Relaxed crystal structures

Ca2Al2(B2O5)(BO3)2 (P-1), relaxed in r2SCAN:
{"group": "P-1", "cell": {"a": 5.904, "b": 6.788, "c": 4.851, "alpha": 92.03, "beta": 103.85, "gamma": 76.81}, "sites": [["Ca", "2i", 0.3053, 0.3468, 0.2155], ["Al", "2i", 0.7852, 0.1353, 0.8189], ["B", "2i", 0.7175, 0.8958, 0.2851], ["B", "2i", 0.8445, 0.3809, 0.3519], ["O", "2i", 0.8705, 0.9312, 0.1232], ["O", "2i", 0.7563, 0.9265, 0.5675], ["O", "2i", 0.4654, 0.1943, 0.8482], ["O", "2i", 0.8366, 0.3558, 0.0723], ["O", "2i", 0.7041, 0.3222, 0.502], ["O", "1g", 0, 0.5, 0.5]]}

Ca2Al2(B2O5)(BO3)2 (C2/c), relaxed in r2SCAN:
{"group": "C2/c", "cell": {"a": 11.104, "b": 4.586, "c": 14.574, "beta": 105.69}, "sites": [["Ca", "8f", 0.8475, 0.0473, 0.163], ["Al", "8f", 0.1146, 0.9556, 0.08], ["B", "8f", 0.1434, 0.4116, 0.9612], ["B", "8f", 0.0802, 0.522, 0.1985], ["O", "8f", 0.0662, 0.1619, 0.9595], ["O", "8f", 0.1479, 0.6318, 1.0199], ["O", "8f", 0.2805, 0.096, 0.1006], ["O", "8f", 0.0644, 0.2442, 0.1657], ["O", "8f", 0.1655, 0.7256, 0.1908], ["O", "4e", 0, 0.6355, 0.25]]}

Ca2Al2(B2O5)(BO3)2 (P-1), relaxed in r2SCAN:
{"group": "P-1", "cell": {"a": 5.34, "b": 4.782, "c": 9.915, "alpha": 74.58, "beta": 89.32, "gamma": 72.54}, "sites": [["Ca", "2i", 0.0723, 0.1574, 0.1442], ["Al", "2i", 0.5386, 0.3566, 0.275], ["B", "2i", 0.6634, 0.8712, 0.1434], ["B", "2i", 1.0382, 0.3282, 0.4081], ["O", "2i", 0.4666, 0.7478, 0.1963], ["O", "2i", 0.6189, 0.1737, 0.1404], ["O", "2i", 0.8882, 0.7189, 0.0961], ["O", "2i", 0.8444, 0.2281, 0.3677], ["O", "2i", 0.2682, 0.2623, 0.3442], ["O", "1g", 0, 0.5, 0.5]]}
